Relaxed structures: Fd-3m NdPt2(110) on Pnma YScO3(100)

1 cell of NdPt2(110) on 1 of YScO3(100), with [1-10] along [001]; the film is strained by +1.9% and −1.0% in the plane and −0.4% along its normal. The learned potential PET-MAD placed the film on the substrate, for up to three pairs of terminations. DFT then relaxed up to 6 Å on each side of the interface, with the rest of the substrate held and the rest of the film rigid, and the same atoms of each slab alone.

The interface (10 Nd, 42 O, 20 Pt, 14 Sc and 14 Y atoms), relaxed in r2SCAN+rVV10:
100
Lattice="5.4169 0 0 0 7.8883 0 0 0 48" pbc="T T F"
O 3.432 0.138 7.219
O 3.432 3.809 7.218
O 0.574 1.974 7.666
Y 2.796 5.918 7.892
Sc 5.248 0.116 8.075
Sc 5.247 3.831 8.074
Y 2.654 1.975 8.229
O 4.911 5.918 8.229
O 1.573 4.487 9.174
O 1.574 7.346 9.174
O 4.4 0.506 9.823
O 4.399 3.435 9.821
O 1.989 1.973 10.496
Y 0.148 5.917 10.49
Sc 2.673 0.02 10.859
Sc 2.672 3.925 10.859
O 3.386 5.917 11.106
Y 5.303 1.973 11.249
O 1.044 4.484 12.004
O 1.046 7.349 12.005
O 3.734 0.532 12.616
O 3.734 3.413 12.616
O 0.702 1.972 13.391
Y 2.606 5.916 13.353
Sc 0 0 13.717
Sc 0 3.944 13.717
O 4.715 5.916 14.043
Y 2.811 1.972 14.081
O 1.683 4.476 14.819
O 1.683 7.357 14.819
O 4.392 0.532 15.473
O 4.392 3.413 15.473
O 2.006 1.972 16.248
Y 0.102 5.916 16.211
Sc 2.708 0 16.575
Sc 2.708 3.944 16.575
Y 5.314 1.972 16.938
O 3.41 5.916 16.9
O 1.025 4.476 17.676
O 1.025 7.357 17.676
O 3.734 0.532 18.33
O 3.734 3.413 18.33
O 0.702 1.972 19.106
Y 2.606 5.916 19.068
Sc 0 0 19.432
Sc 0 3.944 19.432
Y 2.811 1.972 19.796
O 4.715 5.916 19.758
O 1.683 4.476 20.534
O 1.683 7.357 20.534
O 4.376 0.541 21.177
O 4.394 3.388 21.171
Y 0.113 5.919 21.913
O 2.006 1.986 22.004
Sc 2.701 0.035 22.26
Sc 2.75 3.934 22.272
O 3.404 5.927 22.523
Y 5.292 1.937 22.73
O 1.063 4.511 23.415
O 0.986 7.391 23.396
O 3.897 3.378 23.97
O 3.709 0.475 24.054
Y 2.55 6.019 24.596
O 0.627 1.957 24.926
Sc 0.158 4.01 25.238
Sc 5.351 7.8 25.285
Y 2.74 2.107 25.392
O 4.58 5.819 25.535
O 2.066 4.319 25.945
O 1.668 7.28 26.268
Pt 3.981 0.804 27.52
Nd 3.423 5.509 27.64
Pt 4.958 3.211 28.436
Nd 1.129 0.047 28.475
Pt 2.191 2.935 28.645
Pt 0.994 5.14 29.733
Pt 3.8 1.281 30.073
Nd 3.726 4.285 31.055
Pt 2.42 7.042 31.219
Nd 1.034 2.153 31.285
Pt 5.128 7.113 31.264
Pt 1.002 5.079 32.567
Pt 3.702 1.073 32.67
Nd 1.022 0.144 33.94
Pt 2.376 3.103 33.939
Pt 5.09 3.098 33.938
Nd 3.734 6.055 33.939
Pt 3.732 1.089 35.27
Pt 1.023 5.065 35.37
Nd 1.024 2.1 36.623
Nd 3.73 4.235 36.717
Pt 2.38 7.043 36.732
Pt 5.09 7.045 36.735
Pt 3.735 1.144 37.966
Pt 1.024 5.391 38.447
Pt 2.357 3.14 39.175
Pt 5.098 3.151 39.175
Nd 1.008 0.321 39.664
Nd 3.715 5.709 39.927
Pt 3.717 0.676 40.555

The strained slab of Fd-3m NdPt2(110) alone (10 Nd and 20 Pt atoms), relaxed in r2SCAN+rVV10:
30
Lattice="5.4169 0 0 0 7.8883 0 0 0 26.88" pbc="T T F"
Pt 3.691 0.857 6.901
Nd 0.983 0.445 7.937
Nd 3.691 6.051 7.955
Pt 2.326 3.243 8.316
Pt 5.055 3.246 8.315
Pt 0.984 5.422 9.113
Pt 3.693 1.237 9.477
Pt 2.337 7.143 10.737
Pt 5.051 7.144 10.738
Nd 0.985 2.195 10.813
Nd 3.693 4.232 10.798
Pt 3.693 1.194 12.128
Pt 0.985 5.152 12.067
Nd 0.985 0.233 13.453
Pt 2.339 3.192 13.452
Pt 5.053 3.187 13.451
Nd 3.697 6.144 13.452
Pt 3.695 1.178 14.783
Pt 0.986 5.154 14.884
Nd 0.986 2.189 16.137
Nd 3.692 4.324 16.23
Pt 2.342 7.132 16.245
Pt 5.052 7.134 16.248
Pt 3.697 1.233 17.48
Pt 0.986 5.48 17.96
Pt 2.319 3.229 18.689
Pt 5.061 3.24 18.688
Nd 0.97 0.41 19.177
Nd 3.678 5.798 19.44
Pt 3.68 0.765 20.069

The interface (10 Nd, 42 O, 20 Pt, 14 Sc and 14 Y atoms), relaxed in r2SCAN+rVV10:
100
Lattice="5.4169 0 0 0 7.8883 0 0 0 46.08" pbc="T T F"
O 3.432 0.138 6.541
O 3.432 3.809 6.539
O 0.574 1.974 6.987
Y 2.796 5.918 7.213
Sc 5.248 0.116 7.397
Sc 5.247 3.831 7.396
Y 2.654 1.975 7.551
O 4.911 5.918 7.55
O 1.573 4.487 8.496
O 1.574 7.346 8.496
O 4.4 0.506 9.145
O 4.399 3.435 9.143
O 1.989 1.973 9.818
Y 0.148 5.917 9.811
Sc 2.673 0.02 10.18
Sc 2.672 3.925 10.181
O 3.386 5.917 10.428
Y 5.303 1.973 10.571
O 1.044 4.484 11.326
O 1.046 7.349 11.326
O 3.734 0.532 11.937
O 3.734 3.413 11.937
O 0.702 1.972 12.713
Y 2.606 5.916 12.675
Sc 0 0 13.039
Sc 0 3.944 13.039
Y 2.811 1.972 13.403
O 4.715 5.916 13.365
O 1.683 4.476 14.14
O 1.683 7.357 14.14
O 4.392 0.532 14.795
O 4.392 3.413 14.795
Y 0.102 5.916 15.532
O 2.006 1.972 15.57
Sc 2.708 0 15.896
Sc 2.708 3.944 15.896
O 3.41 5.916 16.222
Y 5.314 1.972 16.26
O 1.025 4.476 16.998
O 1.025 7.357 16.998
O 3.734 0.532 17.652
O 3.734 3.413 17.652
O 0.702 1.972 18.428
Y 2.606 5.916 18.39
Sc 0 0 18.754
Sc 0 3.944 18.754
Y 2.811 1.972 19.117
O 4.715 5.916 19.08
O 1.683 4.476 19.855
O 1.683 7.357 19.855
O 4.394 0.494 20.514
O 4.361 3.372 20.485
Y 0.119 5.97 21.212
O 2.017 1.964 21.307
Sc 2.71 3.939 21.586
Sc 2.726 0.024 21.661
O 3.425 5.918 21.914
Y 5.299 1.934 21.986
O 0.969 4.467 22.629
O 1.027 7.355 22.745
O 3.835 0.564 23.383
O 3.711 3.493 23.39
O 0.655 2 24.12
Y 2.712 5.89 24.056
Sc 0.05 3.993 24.356
Sc 0.13 0.008 24.582
Y 2.713 2.086 24.864
O 4.718 5.958 25.094
O 1.741 4.38 25.318
O 1.998 7.549 25.333
Pt 4.532 2.16 27.253
Nd 0.531 5.08 27.268
Nd 3.135 7.269 27.332
Pt 1.803 2.221 27.682
Pt 0.352 0.145 28.525
Pt 3.365 4.24 28.542
Pt 1.848 6.14 29.905
Nd 3.211 1.223 30.1
Nd 0.49 3.254 30.096
Pt 4.556 6.15 30.06
Pt 0.542 0.224 31.329
Pt 3.157 4.205 31.35
Pt 1.853 2.205 32.695
Pt 4.555 2.209 32.696
Nd 0.497 5.162 32.696
Nd 3.202 7.138 32.697
Pt 0.494 0.237 34.058
Pt 3.203 4.178 34.061
Pt 1.851 6.155 35.427
Pt 4.562 6.152 35.428
Nd 3.201 1.129 35.5
Nd 0.491 3.288 35.501
Pt 0.496 0.205 36.759
Pt 3.203 4.21 36.752
Pt 1.846 2.216 38.062
Pt 4.552 2.211 38.063
Nd 0.487 4.948 38.818
Nd 3.196 7.375 38.825
Pt 0.489 0.055 39.365
Pt 3.199 4.386 39.358

The strained slab of Fd-3m NdPt2(110) alone (10 Nd and 20 Pt atoms), relaxed in r2SCAN+rVV10:
30
Lattice="5.4169 0 0 0 7.8883 0 0 0 25.6" pbc="T T F"
Nd 0.489 4.975 6.922
Nd 3.198 7.322 6.919
Pt 1.844 2.203 7.271
Pt 4.552 2.204 7.271
Pt 0.488 0.021 8.023
Pt 3.196 4.386 8.025
Pt 4.556 6.144 9.577
Pt 1.847 6.152 9.578
Nd 3.198 1.186 9.701
Nd 0.49 3.219 9.701
Pt 0.488 0.216 10.929
Pt 3.197 4.193 10.93
Pt 1.848 2.201 12.287
Pt 4.551 2.206 12.289
Nd 0.492 5.158 12.288
Nd 3.197 7.135 12.289
Pt 0.489 0.234 13.65
Pt 3.197 4.175 13.654
Pt 4.557 6.148 15.02
Pt 1.846 6.151 15.019
Nd 3.196 1.126 15.092
Nd 0.486 3.284 15.093
Pt 3.198 4.207 16.344
Pt 0.491 0.201 16.351
Pt 1.841 2.212 17.655
Pt 4.547 2.207 17.655
Nd 0.482 4.944 18.41
Nd 3.191 7.372 18.418
Pt 0.484 0.051 18.957
Pt 3.194 4.383 18.95

The interface (10 Nd, 42 O, 20 Pt, 14 Sc and 14 Y atoms), relaxed in r2SCAN+rVV10:
100
Lattice="5.4169 0 0 0 7.8883 0 0 0 46.08" pbc="T T F"
O 3.432 0.138 6.589
O 3.432 3.809 6.587
O 0.574 1.974 7.035
Y 2.796 5.918 7.261
Sc 5.248 0.116 7.445
Sc 5.247 3.831 7.444
Y 2.654 1.975 7.599
O 4.911 5.918 7.598
O 1.573 4.487 8.544
O 1.574 7.346 8.544
O 4.4 0.506 9.193
O 4.399 3.435 9.191
O 1.989 1.973 9.866
Y 0.148 5.917 9.859
Sc 2.673 0.02 10.229
Sc 2.672 3.925 10.229
O 3.386 5.917 10.476
Y 5.303 1.973 10.619
O 1.044 4.484 11.374
O 1.046 7.349 11.374
O 3.734 0.532 11.985
O 3.734 3.413 11.985
Y 2.606 5.916 12.723
O 0.702 1.972 12.761
Sc 0 0 13.087
Sc 0 3.944 13.087
O 4.715 5.916 13.413
Y 2.811 1.972 13.451
O 1.683 4.476 14.188
O 1.683 7.357 14.188
O 4.392 0.532 14.843
O 4.392 3.413 14.843
O 2.006 1.972 15.618
Y 0.102 5.916 15.581
Sc 2.708 0 15.944
Sc 2.708 3.944 15.944
Y 5.314 1.972 16.308
O 3.41 5.916 16.27
O 1.025 4.476 17.046
O 1.025 7.357 17.046
O 3.734 0.532 17.7
O 3.734 3.413 17.7
Y 2.606 5.916 18.438
O 0.702 1.972 18.476
Sc 0 0 18.802
Sc 0 3.944 18.802
O 4.715 5.916 19.128
Y 2.811 1.972 19.166
O 1.683 4.476 19.903
O 1.683 7.357 19.903
O 4.349 0.573 20.506
O 4.391 3.469 20.563
Y 0.099 5.871 21.272
O 2.025 1.99 21.365
Sc 2.7 3.949 21.666
Sc 2.73 7.888 21.669
Y 5.293 2 22.012
O 3.421 5.928 22.038
O 0.956 7.385 22.643
O 1.032 4.49 22.807
O 3.854 0.636 23.322
O 3.756 3.487 23.437
O 0.63 1.955 24.167
Y 2.661 5.714 24.206
Sc 0.104 7.834 24.368
Sc 0.017 3.911 24.643
Y 2.722 1.955 24.789
O 4.735 5.985 25.052
O 2.003 7.632 25.106
O 1.861 4.045 25.493
Pt 4.518 2.98 27.036
Pt 1.876 6.952 27.064
Nd 4.582 6.103 27.452
Nd 1.852 3.918 27.815
Pt 0.423 0.99 28.412
Pt 3.122 1.044 28.414
Pt 1.802 6.793 29.634
Pt 4.517 3.013 29.683
Nd 1.792 2.011 30.947
Nd 4.504 7.741 30.86
Pt 0.452 4.901 31.033
Pt 3.151 4.911 31.036
Pt 4.499 2.954 32.339
Pt 1.791 6.895 32.342
Pt 0.435 0.982 33.703
Pt 3.15 0.977 33.701
Nd 1.793 3.934 33.702
Nd 4.499 5.911 33.704
Pt 4.501 2.977 35.097
Pt 1.793 6.871 35.094
Nd 1.797 2.038 36.367
Nd 4.508 7.806 36.365
Pt 0.447 4.917 36.515
Pt 3.154 4.934 36.516
Pt 4.496 3.235 38.155
Pt 1.789 6.616 38.157
Pt 0.447 0.991 38.814
Pt 3.159 0.97 38.813
Nd 1.789 3.715 39.339
Nd 4.502 6.15 39.351

The strained slab of Fd-3m NdPt2(110) alone (10 Nd and 20 Pt atoms), relaxed in r2SCAN+rVV10:
30
Lattice="5.4169 0 0 0 7.8883 0 0 0 25.92" pbc="T T F"
Nd 4.465 6.434 6.823
Pt 1.758 7.004 7.026
Pt 4.466 3.56 7.16
Nd 1.757 4.21 8.182
Pt 0.399 1.127 8.343
Pt 3.116 1.126 8.343
Pt 1.757 6.971 9.64
Pt 4.465 3.029 9.698
Nd 4.466 7.757 10.75
Nd 1.757 2.015 10.96
Pt 0.409 4.956 11.033
Pt 3.106 4.957 11.032
Pt 4.465 2.994 12.327
Pt 1.757 6.935 12.33
Pt 0.401 1.022 13.691
Pt 3.116 1.017 13.689
Nd 1.76 3.974 13.69
Nd 4.465 5.951 13.692
Pt 4.467 3.017 15.085
Pt 1.759 6.911 15.082
Nd 1.763 2.078 16.355
Nd 4.474 7.846 16.353
Pt 0.413 4.957 16.502
Pt 3.12 4.974 16.504
Pt 4.462 3.275 18.143
Pt 1.755 6.656 18.145
Pt 0.413 1.031 18.802
Pt 3.125 1.01 18.801
Nd 1.756 3.755 19.327
Nd 4.469 6.19 19.339
